Relaxed structures from a DFT study of the etch step (*Si)3Si(NH2) + H2O(g) → (*Si)2Si(NH2)(OH) + *SiH (H2O breaking the Si-Si back bond) on Si(111), with one H on each top Si atom

They can include metastable forms, forms that only their symmetry keeps from distorting, and reference structures, such as a clean host or a free molecule. Many lattices were held, and may come from another functional. Learned potentials proposed many of the starting structures, and made any amorphous part.

A slab (19 H, 1 N and 54 Si atoms), relaxed in r2SCAN+rVV10 with the first 27 atoms held:
74
Lattice="11.531 0 0 -5.7655 9.9861 0 0 0 22.5" pbc="T T F"
H 1.922 1.11 6
H 5.765 1.11 6
H 9.609 1.11 6
H 0 4.438 6
H 3.844 4.438 6
H 7.687 4.438 6
H -1.922 7.767 6
H 1.922 7.767 6
H 5.766 7.767 6
Si 1.922 1.11 7.496
Si 5.765 1.11 7.496
Si 9.609 1.11 7.496
Si 0 4.438 7.496
Si 3.844 4.438 7.496
Si 7.687 4.438 7.496
Si -1.922 7.767 7.496
Si 1.922 7.767 7.496
Si 5.766 7.767 7.496
Si 0 0 8.28
Si 3.844 0 8.28
Si 7.687 0 8.28
Si -1.922 3.329 8.28
Si 1.922 3.329 8.28
Si 5.766 3.329 8.28
Si -3.844 6.657 8.28
Si 0 6.657 8.28
Si 3.844 6.657 8.28
Si 3.845 0 10.629
Si 7.688 0.001 10.628
Si 1.921 3.329 10.626
Si 5.766 3.328 10.628
Si 9.608 3.328 10.628
Si -3.843 6.656 10.629
Si 0 6.657 10.626
Si 3.843 6.657 10.626
Si -5.764 9.985 10.629
Si 0.001 2.218 11.412
Si 3.843 2.221 11.412
Si 7.688 2.218 11.418
Si -1.92 5.546 11.412
Si 1.923 5.547 11.408
Si 5.764 5.547 11.411
Si -3.842 8.875 11.415
Si 0.002 8.876 11.413
Si 3.845 8.876 11.412
Si 0.002 2.218 13.761
Si 3.851 2.218 13.761
Si 7.689 2.218 13.769
Si -1.915 5.544 13.762
Si 1.946 5.533 13.755
Si 5.77 5.541 13.76
Si -3.838 8.873 13.767
Si 0.007 8.874 13.763
Si 3.845 8.874 13.761
Si 1.926 1.109 14.518
Si 5.769 1.104 14.528
Si 9.613 1.106 14.523
Si 0.014 4.439 14.514
Si 7.695 4.438 14.527
Si -1.914 7.762 14.523
Si 1.927 7.754 14.514
Si 5.768 7.762 14.517
Si 3.868 4.424 14.562
H 1.924 1.113 16.015
H 5.768 1.094 16.023
H 9.617 1.104 16.019
H 0.013 4.436 16.011
H 7.703 4.444 16.022
H -1.914 7.762 16.018
H 1.929 7.756 16.011
H 5.763 7.761 16.015
N 3.993 4.353 16.287
H 3.359 3.761 16.807
H 4.188 5.199 16.806

A slab (21 H, 1 N, 1 O and 54 Si atoms), relaxed in r2SCAN+rVV10 with the first 27 atoms held:
77
Lattice="11.531 0 0 -5.7655 9.9861 0 0 0 25" pbc="T T F"
H 1.922 1.11 6
H 5.765 1.11 6
H 9.609 1.11 6
H 0 4.438 6
H 3.844 4.438 6
H 7.687 4.438 6
H -1.922 7.767 6
H 1.922 7.767 6
H 5.766 7.767 6
Si 1.922 1.11 7.496
Si 5.765 1.11 7.496
Si 9.609 1.11 7.496
Si 0 4.438 7.496
Si 3.844 4.438 7.496
Si 7.687 4.438 7.496
Si -1.922 7.767 7.496
Si 1.922 7.767 7.496
Si 5.766 7.767 7.496
Si 0 0 8.28
Si 3.844 0 8.28
Si 7.687 0 8.28
Si -1.922 3.329 8.28
Si 1.922 3.329 8.28
Si 5.766 3.329 8.28
Si -3.844 6.657 8.28
Si 0 6.657 8.28
Si 3.844 6.657 8.28
Si 0.001 -0.001 10.628
Si 3.845 0.001 10.63
Si 7.688 0 10.629
Si -1.922 3.327 10.629
Si 1.922 3.327 10.626
Si 5.768 3.327 10.629
Si -3.843 6.657 10.63
Si 0 6.658 10.624
Si 3.845 6.659 10.626
Si 0.001 2.217 11.413
Si 3.845 2.222 11.416
Si 7.689 2.217 11.421
Si -1.919 5.547 11.411
Si 1.923 5.547 11.4
Si 5.764 5.546 11.413
Si -3.842 8.877 11.417
Si 0.002 8.874 11.413
Si 3.846 8.876 11.414
Si 1.941 5.537 13.744
Si 0.003 2.215 13.764
Si 3.855 2.215 13.769
Si 7.686 2.212 13.774
Si -1.912 5.546 13.76
Si 5.77 5.543 13.764
Si -3.837 8.874 13.77
Si 0.006 8.872 13.761
Si 3.846 8.874 13.765
Si 1.927 1.109 14.525
Si 5.77 1.096 14.541
Si 9.614 1.106 14.529
Si 0.015 4.438 14.512
Si 3.858 4.429 14.549
Si 7.699 4.437 14.519
Si -1.913 7.762 14.526
Si 1.926 7.754 14.514
Si 5.769 7.764 14.523
H 1.923 1.114 16.022
H 5.767 1.083 16.032
H 9.62 1.104 16.024
H 0.028 4.442 16.009
H 7.719 4.464 16.015
H 1.929 7.747 16.011
H -1.913 7.759 16.021
H 5.764 7.76 16.021
N 3.938 4.389 16.299
H 3.225 3.838 16.768
H 4.003 5.287 16.767
H 5.417 3.498 17.305
H 6.857 3.34 17.801
O 5.96 3.042 17.974

A slab (21 H, 1 N, 1 O and 54 Si atoms), relaxed in r2SCAN+rVV10 with the first 27 atoms held:
77
Lattice="11.531 0 0 -5.7655 9.9861 0 0 0 25" pbc="T T F"
H 1.922 1.11 6
H 5.765 1.11 6
H 9.609 1.11 6
H 0 4.438 6
H 3.844 4.438 6
H 7.687 4.438 6
H -1.922 7.767 6
H 1.922 7.767 6
H 5.766 7.767 6
Si 1.922 1.11 7.496
Si 5.765 1.11 7.496
Si 9.609 1.11 7.496
Si 0 4.438 7.496
Si 3.844 4.438 7.496
Si 7.687 4.438 7.496
Si -1.922 7.767 7.496
Si 1.922 7.767 7.496
Si 5.766 7.767 7.496
Si 0 0 8.28
Si 3.844 0 8.28
Si 7.687 0 8.28
Si -1.922 3.329 8.28
Si 1.922 3.329 8.28
Si 5.766 3.329 8.28
Si -3.844 6.657 8.28
Si 0 6.657 8.28
Si 3.844 6.657 8.28
Si 3.85 0.04 10.647
Si 1.917 3.325 10.646
Si 5.76 3.343 10.63
Si 9.597 3.318 10.626
Si 0.039 6.642 10.649
Si 3.848 6.648 10.632
Si -3.786 6.697 10.576
Si 1.908 9.981 10.629
Si 5.75 9.982 10.626
Si 5.841 5.596 11.295
Si -0.012 2.211 11.417
Si 7.669 2.213 11.414
Si -1.911 5.545 11.374
Si -3.842 8.893 11.386
Si -0.012 8.869 11.42
Si 3.828 8.867 11.414
Si 3.838 2.261 11.496
Si 1.956 5.517 11.506
H 4.507 4.846 13.647
Si 5.807 5.576 13.599
Si -2.022 5.534 13.703
Si -3.909 8.817 13.722
Si -0.052 2.189 13.767
Si 7.629 2.19 13.765
Si 3.784 8.847 13.765
Si -0.045 8.852 13.771
Si 3.767 2.194 13.883
Si 1.861 5.494 13.901
Si 1.845 1.01 14.52
Si 9.554 1.082 14.522
Si -0.145 4.428 14.489
Si 7.613 4.414 14.492
Si -1.98 7.737 14.5
Si 5.702 7.721 14.491
Si 5.717 1.076 14.56
Si 1.867 7.746 14.566
Si 3.29 4.108 15.217
H 1.797 0.916 16.011
H 9.566 1.087 16.018
H -0.274 4.436 15.982
H 7.627 4.484 15.982
O 4.651 4.708 15.978
H -1.994 7.717 15.996
H 5.748 7.678 15.984
H 5.781 1.049 16.055
H 1.882 7.822 16.06
H 1.364 3.531 16.569
N 2.359 3.697 16.619
H 4.447 5.011 16.869
H 2.779 3.049 17.275

A slab (21 H, 1 N, 1 O and 54 Si atoms), relaxed in r2SCAN+rVV10 with the first 27 atoms held:
77
Lattice="11.531 0 0 -5.7655 9.9861 0 0 0 25" pbc="T T F"
H 1.922 1.11 6
H 5.765 1.11 6
H 9.609 1.11 6
H 0 4.438 6
H 3.844 4.438 6
H 7.687 4.438 6
H -1.922 7.767 6
H 1.922 7.767 6
H 5.766 7.767 6
Si 1.922 1.11 7.496
Si 5.765 1.11 7.496
Si 9.609 1.11 7.496
Si 0 4.438 7.496
Si 3.844 4.438 7.496
Si 7.687 4.438 7.496
Si -1.922 7.767 7.496
Si 1.922 7.767 7.496
Si 5.766 7.767 7.496
Si 0 0 8.28
Si 3.844 0 8.28
Si 7.687 0 8.28
Si -1.922 3.329 8.28
Si 1.922 3.329 8.28
Si 5.766 3.329 8.28
Si -3.844 6.657 8.28
Si 0 6.657 8.28
Si 3.844 6.657 8.28
Si 0.001 0 10.628
Si 3.843 -0.001 10.63
Si -1.921 3.326 10.628
Si 1.922 3.327 10.629
Si 5.767 3.327 10.627
Si -3.843 6.657 10.625
Si 0.002 6.656 10.629
Si 3.846 6.658 10.627
Si 1.921 9.984 10.628
Si 0.001 2.217 11.419
Si 3.845 2.22 11.414
Si 7.689 2.216 11.413
Si -1.922 5.546 11.409
Si 1.927 5.546 11.412
Si 5.767 5.546 11.405
Si -3.844 8.874 11.413
Si 0 8.874 11.416
Si 3.845 8.876 11.414
Si 0.002 2.212 13.772
Si 3.833 2.211 13.765
Si 7.686 2.216 13.763
Si -1.929 5.547 13.757
Si 1.923 5.542 13.764
Si 5.75 5.535 13.752
Si -3.848 8.871 13.762
Si -0.005 8.872 13.768
Si 3.845 8.873 13.764
Si 1.919 1.096 14.539
Si 5.763 1.107 14.522
Si 9.607 1.106 14.527
Si -0.007 4.438 14.516
Si 7.68 4.438 14.516
Si -1.927 7.762 14.525
Si 1.922 7.764 14.522
Si 5.764 7.753 14.518
Si 3.831 4.423 14.551
H 1.922 1.088 16.031
H 5.766 1.111 16.019
H 9.604 1.105 16.023
H 7.682 4.438 16.012
H -0.026 4.463 16.011
H -1.927 7.758 16.019
H 1.927 7.761 16.019
H 5.762 7.751 16.014
N 3.734 4.368 16.298
H 4.416 3.783 16.771
H 3.688 5.26 16.78
H 2.208 3.518 17.292
H 0.768 3.172 17.69
O 1.678 3.088 17.987

A slab (21 H, 1 N, 1 O and 54 Si atoms), relaxed in r2SCAN+rVV10 with the first 27 atoms held:
77
Lattice="11.531 0 0 -5.7655 9.9861 0 0 0 25" pbc="T T F"
H 1.922 1.11 6
H 5.765 1.11 6
H 9.609 1.11 6
H 0 4.438 6
H 3.844 4.438 6
H 7.687 4.438 6
H -1.922 7.767 6
H 1.922 7.767 6
H 5.766 7.767 6
Si 1.922 1.11 7.496
Si 5.765 1.11 7.496
Si 9.609 1.11 7.496
Si 0 4.438 7.496
Si 3.844 4.438 7.496
Si 7.687 4.438 7.496
Si -1.922 7.767 7.496
Si 1.922 7.767 7.496
Si 5.766 7.767 7.496
Si 0 0 8.28
Si 3.844 0 8.28
Si 7.687 0 8.28
Si -1.922 3.329 8.28
Si 1.922 3.329 8.28
Si 5.766 3.329 8.28
Si -3.844 6.657 8.28
Si 0 6.657 8.28
Si 3.844 6.657 8.28
Si -0.002 0.002 10.628
Si 3.844 0.003 10.623
Si 7.688 0 10.629
Si -1.921 3.328 10.629
Si 1.921 3.33 10.629
Si 5.768 3.332 10.628
Si 0.003 6.653 10.629
Si 3.845 6.656 10.629
Si 7.687 6.655 10.627
Si 0.001 2.219 11.419
Si 3.845 2.222 11.408
Si 7.688 2.219 11.415
Si -1.921 5.547 11.414
Si 1.928 5.547 11.423
Si 5.765 5.549 11.418
Si -3.843 8.877 11.4
Si -0.002 8.875 11.404
Si 3.844 8.875 11.416
Si -3.841 8.877 13.745
Si 0.001 2.219 13.772
Si 3.838 2.215 13.755
Si 7.685 2.219 13.766
Si -1.923 5.539 13.763
Si 1.933 5.53 13.778
Si 5.741 5.522 13.77
Si -0.009 8.874 13.751
Si 3.841 8.875 13.77
Si 1.922 1.101 14.524
Si 5.761 1.103 14.515
Si 9.608 1.108 14.527
Si -0.001 4.438 14.535
Si 7.682 4.44 14.524
Si -1.928 7.761 14.513
Si 1.91 7.761 14.506
Si 5.776 7.755 14.492
Si 3.829 4.402 14.598
H 1.928 1.08 16.019
H 5.764 1.092 16.013
H 9.605 1.103 16.024
H -0.018 4.44 16.029
H 7.69 4.436 16.02
H -1.936 7.774 16.009
H 1.867 7.797 16.003
H 5.833 7.795 15.992
N 3.735 4.281 16.309
H 4.177 3.503 16.777
H 3.741 5.118 16.891
H 4.554 7.371 17.293
H 3.093 7.412 17.721
O 3.893 6.882 17.8

A slab (21 H, 1 N, 1 O and 54 Si atoms), relaxed in r2SCAN+rVV10 with the first 27 atoms held:
77
Lattice="11.531 0 0 -5.7655 9.9861 0 0 0 25" pbc="T T F"
H 1.922 1.11 6
H 5.765 1.11 6
H 9.609 1.11 6
H 0 4.438 6
H 3.844 4.438 6
H 7.687 4.438 6
H -1.922 7.767 6
H 1.922 7.767 6
H 5.766 7.767 6
Si 1.922 1.11 7.496
Si 5.765 1.11 7.496
Si 9.609 1.11 7.496
Si 0 4.438 7.496
Si 3.844 4.438 7.496
Si 7.687 4.438 7.496
Si -1.922 7.767 7.496
Si 1.922 7.767 7.496
Si 5.766 7.767 7.496
Si 0 0 8.28
Si 3.844 0 8.28
Si 7.687 0 8.28
Si -1.922 3.329 8.28
Si 1.922 3.329 8.28
Si 5.766 3.329 8.28
Si -3.844 6.657 8.28
Si 0 6.657 8.28
Si 3.844 6.657 8.28
Si -0.001 0.001 10.629
Si 3.843 0.003 10.624
Si 7.688 0 10.628
Si -1.92 3.328 10.629
Si 1.921 3.33 10.63
Si 5.769 3.331 10.627
Si 0.004 6.653 10.629
Si 3.846 6.655 10.628
Si 7.687 6.655 10.627
Si 0.001 2.219 11.42
Si 3.847 2.222 11.408
Si 7.689 2.218 11.415
Si -1.921 5.547 11.414
Si 1.928 5.546 11.422
Si 5.766 5.548 11.418
Si -3.842 8.876 11.404
Si -0.002 8.875 11.402
Si 3.844 8.874 11.415
Si -0.01 8.874 13.748
Si 0.001 2.219 13.773
Si 3.839 2.217 13.755
Si 7.687 2.219 13.766
Si -1.922 5.54 13.764
Si 1.933 5.531 13.777
Si 5.743 5.523 13.77
Si -3.842 8.877 13.751
Si 3.843 8.874 13.768
Si 1.924 1.103 14.525
Si 5.762 1.103 14.513
Si 9.609 1.107 14.529
Si -0.001 4.438 14.535
Si 7.683 4.44 14.524
Si -1.926 7.761 14.518
Si 1.909 7.763 14.501
Si 5.774 7.754 14.496
Si 3.831 4.405 14.598
H 1.93 1.086 16.02
H 5.764 1.089 16.011
H 9.605 1.098 16.025
H -0.017 4.441 16.029
H 7.691 4.435 16.02
H -1.923 7.771 16.015
H 1.858 7.803 15.997
H 5.82 7.791 15.996
N 3.737 4.282 16.308
H 4.173 3.502 16.779
H 3.729 5.115 16.895
H 4.523 7.379 17.395
H 3.019 7.41 17.631
O 3.809 6.894 17.826

A slab (21 H, 1 N, 1 O and 54 Si atoms), relaxed in r2SCAN+rVV10 with the first 27 atoms held:
77
Lattice="11.531 0 0 -5.7655 9.9861 0 0 0 25" pbc="T T F"
H 1.922 1.11 6
H 5.765 1.11 6
H 9.609 1.11 6
H 0 4.438 6
H 3.844 4.438 6
H 7.687 4.438 6
H -1.922 7.767 6
H 1.922 7.767 6
H 5.766 7.767 6
Si 1.922 1.11 7.496
Si 5.765 1.11 7.496
Si 9.609 1.11 7.496
Si 0 4.438 7.496
Si 3.844 4.438 7.496
Si 7.687 4.438 7.496
Si -1.922 7.767 7.496
Si 1.922 7.767 7.496
Si 5.766 7.767 7.496
Si 0 0 8.28
Si 3.844 0 8.28
Si 7.687 0 8.28
Si -1.922 3.329 8.28
Si 1.922 3.329 8.28
Si 5.766 3.329 8.28
Si -3.844 6.657 8.28
Si 0 6.657 8.28
Si 3.844 6.657 8.28
Si 3.85 0.043 10.649
Si 1.916 3.327 10.646
Si 5.76 3.339 10.631
Si 9.596 3.318 10.626
Si 0.034 6.642 10.646
Si 3.849 6.647 10.63
Si -3.783 6.691 10.576
Si 1.909 9.977 10.629
Si 5.75 9.983 10.626
Si 5.842 5.591 11.293
Si -0.014 2.213 11.417
Si 7.67 2.21 11.413
Si -1.91 5.541 11.386
Si -3.841 8.889 11.376
Si -0.013 8.869 11.42
Si 3.83 8.864 11.414
Si 3.835 2.265 11.507
Si 1.952 5.521 11.494
H 4.534 4.8 13.646
Si 5.813 5.565 13.598
Si -2.004 5.519 13.721
Si -3.908 8.792 13.706
Si -0.052 2.189 13.768
Si 7.632 2.181 13.764
Si -0.045 8.847 13.771
Si 3.788 8.839 13.766
Si 3.767 2.188 13.901
Si 1.865 5.492 13.881
Si 1.84 0.986 14.491
Si 9.558 1.073 14.522
Si -0.121 4.421 14.518
Si 7.62 4.404 14.492
Si -1.977 7.729 14.501
Si 5.704 7.709 14.493
Si 5.721 1.069 14.567
Si 1.868 7.738 14.56
Si 3.284 4.12 15.213
H 1.783 0.871 15.985
H 9.567 1.08 16.019
H -0.229 4.428 16.009
H 7.606 4.466 15.985
O 4.487 4.993 15.977
H -2 7.725 15.997
H 5.771 7.684 15.983
H 5.796 1.044 16.061
H 1.879 7.805 16.055
H 1.821 2.744 16.568
N 2.455 3.528 16.616
H 4.63 4.671 16.874
H 2.091 4.221 17.259

A slab (21 H, 1 N, 1 O and 54 Si atoms), relaxed in r2SCAN+rVV10 with the first 27 atoms held:
77
Lattice="11.531 0 0 -5.7655 9.9861 0 0 0 25" pbc="T T F"
H 1.922 1.11 6
H 5.765 1.11 6
H 9.609 1.11 6
H 0 4.438 6
H 3.844 4.438 6
H 7.687 4.438 6
H -1.922 7.767 6
H 1.922 7.767 6
H 5.766 7.767 6
Si 1.922 1.11 7.496
Si 5.765 1.11 7.496
Si 9.609 1.11 7.496
Si 0 4.438 7.496
Si 3.844 4.438 7.496
Si 7.687 4.438 7.496
Si -1.922 7.767 7.496
Si 1.922 7.767 7.496
Si 5.766 7.767 7.496
Si 0 0 8.28
Si 3.844 0 8.28
Si 7.687 0 8.28
Si -1.922 3.329 8.28
Si 1.922 3.329 8.28
Si 5.766 3.329 8.28
Si -3.844 6.657 8.28
Si 0 6.657 8.28
Si 3.844 6.657 8.28
Si 3.85 0.041 10.648
Si 1.916 3.325 10.648
Si 5.76 3.34 10.631
Si 9.598 3.317 10.626
Si 0.037 6.642 10.648
Si 3.849 6.648 10.631
Si -3.785 6.693 10.573
Si 1.91 9.979 10.629
Si 5.75 9.983 10.626
Si 5.842 5.592 11.293
Si -0.013 2.212 11.424
Si 7.67 2.211 11.414
Si -1.911 5.543 11.377
Si -3.842 8.889 11.377
Si -0.011 8.869 11.419
Si 3.83 8.865 11.414
Si 3.836 2.262 11.502
Si 1.955 5.519 11.501
H 4.528 4.822 13.646
Si 5.814 5.573 13.597
Si -2.015 5.528 13.707
Si -3.909 8.802 13.708
Si -0.052 2.189 13.778
Si 7.632 2.187 13.765
Si 3.789 8.844 13.766
Si -0.045 8.85 13.77
Si 3.765 2.185 13.895
Si 1.858 5.496 13.893
Si 1.841 0.992 14.504
Si 9.554 1.077 14.526
Si -0.138 4.426 14.504
Si 7.617 4.411 14.492
Si -1.979 7.733 14.498
Si 5.705 7.714 14.493
Si 5.722 1.072 14.562
Si 1.869 7.745 14.562
Si 3.285 4.114 15.206
H 1.792 0.851 15.995
H 9.561 1.081 16.022
H -0.285 4.455 15.995
H 7.619 4.479 15.983
O 4.579 4.861 15.957
H -1.999 7.721 15.994
H 5.766 7.684 15.984
H 5.791 1.044 16.057
H 1.88 7.817 16.057
N 2.361 3.582 16.577
H 2.302 2.598 16.799
H 1.486 4.031 16.805
H 4.466 4.792 16.912

A slab (21 H, 1 N, 1 O and 54 Si atoms), relaxed in r2SCAN+rVV10 with the first 27 atoms held:
77
Lattice="11.531 0 0 -5.7655 9.9861 0 0 0 25" pbc="T T F"
H 1.922 1.11 6
H 5.765 1.11 6
H 9.609 1.11 6
H 0 4.438 6
H 3.844 4.438 6
H 7.687 4.438 6
H -1.922 7.767 6
H 1.922 7.767 6
H 5.766 7.767 6
Si 1.922 1.11 7.496
Si 5.765 1.11 7.496
Si 9.609 1.11 7.496
Si 0 4.438 7.496
Si 3.844 4.438 7.496
Si 7.687 4.438 7.496
Si -1.922 7.767 7.496
Si 1.922 7.767 7.496
Si 5.766 7.767 7.496
Si 0 0 8.28
Si 3.844 0 8.28
Si 7.687 0 8.28
Si -1.922 3.329 8.28
Si 1.922 3.329 8.28
Si 5.766 3.329 8.28
Si -3.844 6.657 8.28
Si 0 6.657 8.28
Si 3.844 6.657 8.28
Si 1.92 3.328 10.648
Si 5.757 3.326 10.63
Si 9.599 3.317 10.625
Si 0.037 6.643 10.648
Si 3.836 6.65 10.629
Si -3.785 6.688 10.575
Si 1.908 9.98 10.628
Si 5.752 9.984 10.625
Si 3.851 0.045 10.651
Si 5.828 5.583 11.264
Si -0.01 2.214 11.418
Si 7.674 2.211 11.418
Si -1.908 5.541 11.382
Si -3.84 8.886 11.372
Si -0.012 8.87 11.421
Si 3.829 8.868 11.409
Si 3.833 2.265 11.522
Si 1.951 5.518 11.511
Si 5.847 5.569 13.559
H 4.567 4.828 13.743
Si -1.988 5.524 13.715
Si -3.881 8.805 13.702
Si -0.044 2.191 13.768
Si 7.634 2.184 13.77
Si 3.783 8.846 13.759
Si -0.037 8.86 13.772
Si 3.775 2.214 13.925
Si 1.882 5.489 13.905
Si 1.851 0.993 14.498
Si 9.565 1.079 14.522
Si -0.114 4.425 14.521
Si 7.64 4.411 14.488
Si -1.961 7.729 14.503
Si 5.718 7.726 14.452
Si 5.723 1.077 14.578
Si 1.869 7.741 14.563
Si 3.257 4.107 15.308
H 4.82 5.675 15.907
H 5.755 7.641 15.949
H 1.777 0.85 15.984
H 9.577 1.079 16.018
H -0.246 4.431 16.008
H 7.597 4.495 15.978
H -1.992 7.724 15.997
H 5.809 1.04 16.07
H 1.889 7.826 16.056
O 4.379 4.887 16.239
H 1.603 2.816 16.565
N 2.373 3.459 16.623
H 2.377 3.979 17.488

A slab (21 H, 1 N, 1 O and 54 Si atoms), relaxed in r2SCAN+rVV10 with the first 27 atoms held:
77
Lattice="11.531 0 0 -5.7655 9.9861 0 0 0 25" pbc="T T F"
H 1.922 1.11 6
H 5.766 1.11 6
H 9.609 1.11 6
H 0 4.438 6
H 3.844 4.438 6
H 7.687 4.438 6
H -1.922 7.767 6
H 1.922 7.767 6
H 5.766 7.767 6
Si 1.922 1.11 7.496
Si 5.766 1.11 7.496
Si 9.609 1.11 7.496
Si 0 4.438 7.496
Si 3.844 4.438 7.496
Si 7.687 4.438 7.496
Si -1.922 7.767 7.496
Si 1.922 7.767 7.496
Si 5.766 7.767 7.496
Si 0 0 8.28
Si 3.844 0 8.28
Si 7.687 0 8.28
Si -1.922 3.329 8.28
Si 1.922 3.329 8.28
Si 5.766 3.329 8.28
Si -3.844 6.658 8.28
Si 0 6.658 8.28
Si 3.844 6.658 8.28
Si 3.838 0.037 10.646
Si -1.91 3.318 10.626
Si 1.929 3.339 10.63
Si 5.772 3.324 10.646
Si 3.84 6.646 10.632
Si 7.648 6.641 10.649
Si -0.056 6.694 10.576
Si -5.752 9.981 10.628
Si 1.938 9.981 10.626
Si 1.849 5.592 11.296
Si 0.02 2.213 11.414
Si 7.702 2.21 11.419
Si -1.931 5.545 11.376
Si -3.831 8.868 11.42
Si 0 8.89 11.386
Si 3.861 8.865 11.412
Si 3.853 2.257 11.494
Si 5.733 5.515 11.507
Si 1.881 5.58 13.601
H 3.184 4.858 13.655
Si -1.817 5.535 13.706
Si 0.067 8.821 13.721
Si 0.061 2.19 13.766
Si 7.742 2.189 13.77
Si 3.905 8.846 13.763
Si -3.796 8.852 13.772
Si 3.923 2.194 13.881
Si 5.83 5.494 13.903
Si 5.845 1.013 14.521
Si 9.669 1.08 14.523
Si 0.079 4.413 14.494
Si 7.838 4.429 14.492
Si -1.859 7.738 14.5
Si 1.986 7.725 14.492
Si 1.975 1.076 14.559
Si 5.823 7.746 14.566
Si 4.4 4.106 15.215
H 5.894 0.912 16.012
H 9.658 1.083 16.019
H 7.969 4.437 15.986
H 0.065 4.483 15.984
O 3.042 4.702 15.983
H -1.844 7.719 15.997
H 1.941 7.68 15.985
H 1.911 1.05 16.054
H 5.809 7.825 16.06
H 6.337 3.558 16.564
N 5.336 3.684 16.612
H 3.249 4.977 16.883
H 4.938 3.001 17.245
